Relaxed structures from a DFT study of the aqueous cleavage of the Si-O bond of Si(NH2)3-OSiH3 (a cluster model of silicon oxynitride) by acid hydrolysis with H3O⁺; 3 further explicit waters

They can include metastable forms and fragments. Learned potentials proposed many of the starting structures.

The reactants' complex (18 H, 3 N, 5 O and 2 Si atoms, charge +1, singlet), relaxed in B3LYP-D4 in a continuum of water:
28
pbc="F F F"
N -0.96 -0.876 -0.306
Si 0.601 -1.09 0.609
N 1.705 -2.083 -0.176
N 1.2 0.507 0.682
O 0.086 -1.787 1.975
Si 0.244 -2.181 3.57
O -1.062 3.249 -1.227
O -2.102 1.506 0.621
O -0.292 -0.327 -3.018
O 1.144 1.727 -1.888
H -1.58 -1.691 -0.222
H -0.793 -0.72 -1.33
H 2.207 -1.788 -1.01
H 1.702 -3.093 -0.061
H 2.149 0.625 1.04
H 0.597 1.223 1.091
H -1.111 -2.417 4.116
H 0.9 -1.067 4.293
H 1.062 -3.41 3.69
H -0.255 2.777 -1.541
H -1.619 3.349 -2.014
H -1.79 2.167 -0.048
H -1.496 -0.038 0.039
H -3.069 1.567 0.611
H 0.258 0.455 -2.776
H -1.023 0.029 -3.545
H 1.299 1.3 -1.005
H 1.997 2.09 -2.17

The products' complex (18 H, 3 N, 5 O and 2 Si atoms, charge +1, singlet), relaxed in B3LYP-D4 in a continuum of water:
28
pbc="F F F"
N -1.328 0.326 -1.222
Si -1.185 0.865 0.432
N -2.626 -0.337 0.97
N 0.26 2.092 -0.107
O 0.599 -1.593 -1.518
Si 0.599 -2.857 -0.445
O 2.459 0.395 -1.19
O -0.2 0.031 1.458
O -2.11 2.109 1.042
O 2.504 0.358 1.542
H -2.197 -0.12 -1.514
H -1.036 0.963 -1.964
H -2.426 -1.316 0.741
H -2.767 -0.3 1.984
H 0.674 2.578 0.696
H 1.04 1.605 -0.58
H -0.752 -3.025 0.146
H 0.978 -4.085 -1.184
H 1.588 -2.632 0.638
H 2.678 0.321 0.571
H 2.896 -0.452 1.901
H 3.168 0.447 -1.848
H -1.767 3.013 1.017
H -3.53 -0.106 0.543
H 1.907 -0.386 -1.432
H -0.141 -0.911 -1.424
H -0.059 2.826 -0.75
H 0.775 0.19 1.498

An intermediate (18 H, 3 N, 5 O and 2 Si atoms, charge +1, singlet), relaxed in B3LYP-D4 in a continuum of water:
28
pbc="F F F"
N 0.521 -1.077 1.066
Si 0.305 -0.041 -0.587
N -0.758 1.288 0.382
N 0.051 1.092 -2.181
O 1.689 0.901 -0.175
Si 3.281 0.839 -0.519
O -3.136 -1.287 1
O 1.254 -1.173 -1.475
O -1.237 -0.821 -0.868
O -1.651 -0.026 2.903
H 0.169 -2.03 0.936
H 0.034 -0.707 1.892
H -0.225 2.15 0.526
H -1.069 0.973 1.316
H 0.729 0.829 -2.902
H -0.877 0.984 -2.6
H 3.546 0.905 -1.981
H 3.929 2.013 0.121
H 3.926 -0.389 0.019
H -2.45 -1.163 0.291
H -2.173 0.553 3.477
H -3.224 -2.246 1.107
H -2.304 -0.508 2.336
H -1.614 1.539 -0.122
H -1.239 -1.541 -1.513
H 1.509 -1.161 1.318
H 0.189 2.093 -2.008
H 0.824 -1.989 -1.762

An intermediate (18 H, 3 N, 5 O and 2 Si atoms, charge +1, singlet), relaxed in B3LYP-D4 in a continuum of water:
28
pbc="F F F"
N 1.583 -1.646 -0.422
Si 0.295 -0.543 -0.611
N 0.372 1.025 -1.366
N -0.189 -1.362 -2.334
O -1.22 -0.914 -0.044
Si -1.987 -1.657 1.198
O 3.185 1.101 1.413
O -1.934 2.453 -0.608
O -0.935 2.032 1.888
O 0.732 0.212 1.06
H 2.168 -1.682 0.406
H 1.851 -2.336 -1.116
H 0.477 1.077 -2.378
H 0.991 1.713 -0.938
H 0.548 -1.313 -3.045
H -1.019 -0.917 -2.738
H -1.164 -2.772 1.732
H -2.262 -0.696 2.294
H -3.274 -2.195 0.694
H -1.592 1.636 2.483
H 3.735 0.934 0.631
H -1.427 2.238 1.051
H -1.183 1.91 -0.977
H 1.671 0.544 1.198
H -0.425 -2.353 -2.221
H 3.644 0.649 2.139
H 0.096 0.919 1.414
H -2.735 1.943 -0.803

An intermediate (18 H, 3 N, 5 O and 2 Si atoms, charge +1, singlet), relaxed in B3LYP-D4 in a continuum of water:
28
pbc="F F F"
N 0.712 -0.637 1.216
Si 0.591 0.418 -0.436
N 0.167 1.815 0.495
N 0.45 1.48 -2.085
O 2.18 0.101 -0.768
Si 3.251 -0.89 -1.513
O -2.066 -0.733 2.351
O -0.538 -0.59 -1.09
O -1.784 -2.546 0.34
O -2.614 1.621 1.088
H 0.95 -1.615 1.023
H -0.164 -0.654 1.764
H 0.428 1.856 1.479
H -1.672 1.738 0.795
H 0.611 0.898 -2.912
H -0.477 1.901 -2.208
H 3.01 -0.899 -2.978
H 4.617 -0.385 -1.24
H 3.121 -2.275 -0.994
H -2.036 -1.99 1.117
H -3.119 1.494 0.27
H -2.526 -0.824 3.199
H -2.379 0.12 1.954
H 0.272 2.743 0.087
H -2.62 -2.78 -0.091
H 1.448 -0.286 1.836
H 1.134 2.243 -2.129
H -0.949 -1.324 -0.569

An intermediate (18 H, 3 N, 5 O and 2 Si atoms, charge +1, singlet), relaxed in B3LYP-D4 in a continuum of water:
28
pbc="F F F"
N -1.484 -0.227 0.62
Si 0.298 -0.537 -0.149
N 2.04 -0.733 -1.056
N 1.069 0.274 1.276
O -0.461 -0.972 -1.634
Si -0.962 -2.352 -2.343
O -0.627 3.245 0.495
O 0.237 1.253 -0.91
O 0.326 -2.148 0.434
O -0.462 1.906 2.822
H -1.478 -0.368 1.634
H -1.851 0.717 0.463
H 2.039 -1.513 -1.72
H 2.797 -0.915 -0.392
H 1.536 -0.38 1.906
H 1.78 0.962 1.018
H -1.529 -2.004 -3.671
H -2.019 -3.034 -1.548
H 0.159 -3.308 -2.551
H -0.65 2.87 1.418
H 0.13 1.255 2.312
H -1.546 3.465 0.277
H 0.113 2.315 3.486
H 2.308 0.102 -1.586
H 0.751 -2.301 1.287
H -2.176 -0.877 0.237
H -0.233 1.257 -1.76
H -0.106 2.047 -0.365

An intermediate (18 H, 3 N, 5 O and 2 Si atoms, charge +1, singlet), relaxed in B3LYP-D4 in a continuum of water:
28
pbc="F F F"
N -1.205 0.863 -0.765
Si -0.537 0.396 0.842
N -1.194 -1.432 0.606
N 0.32 2.18 1.029
O 1.073 -0.171 -0.1
Si 2.455 -0.705 0.731
O 1.087 -0.644 -2.624
O -1.939 0.888 1.698
O 0.365 -0.192 2.207
O -1.571 -1.055 -2.651
H -1.538 -0.336 -1.932
H -0.583 1.442 -1.332
H -0.693 -1.961 -0.115
H -1.128 -1.973 1.472
H -0.386 2.912 0.91
H 0.764 2.35 1.937
H 3.418 -0.926 -0.378
H 2.245 -1.993 1.419
H 2.99 0.35 1.61
H 1.617 -1.433 -2.819
H -2.061 -0.661 -3.389
H 1.071 -0.332 -1.117
H 0.142 -0.898 -2.803
H -2.179 -1.426 0.329
H 0.465 0.408 2.958
H -2.07 1.395 -0.662
H 1.039 2.352 0.32
H -1.965 0.602 2.621
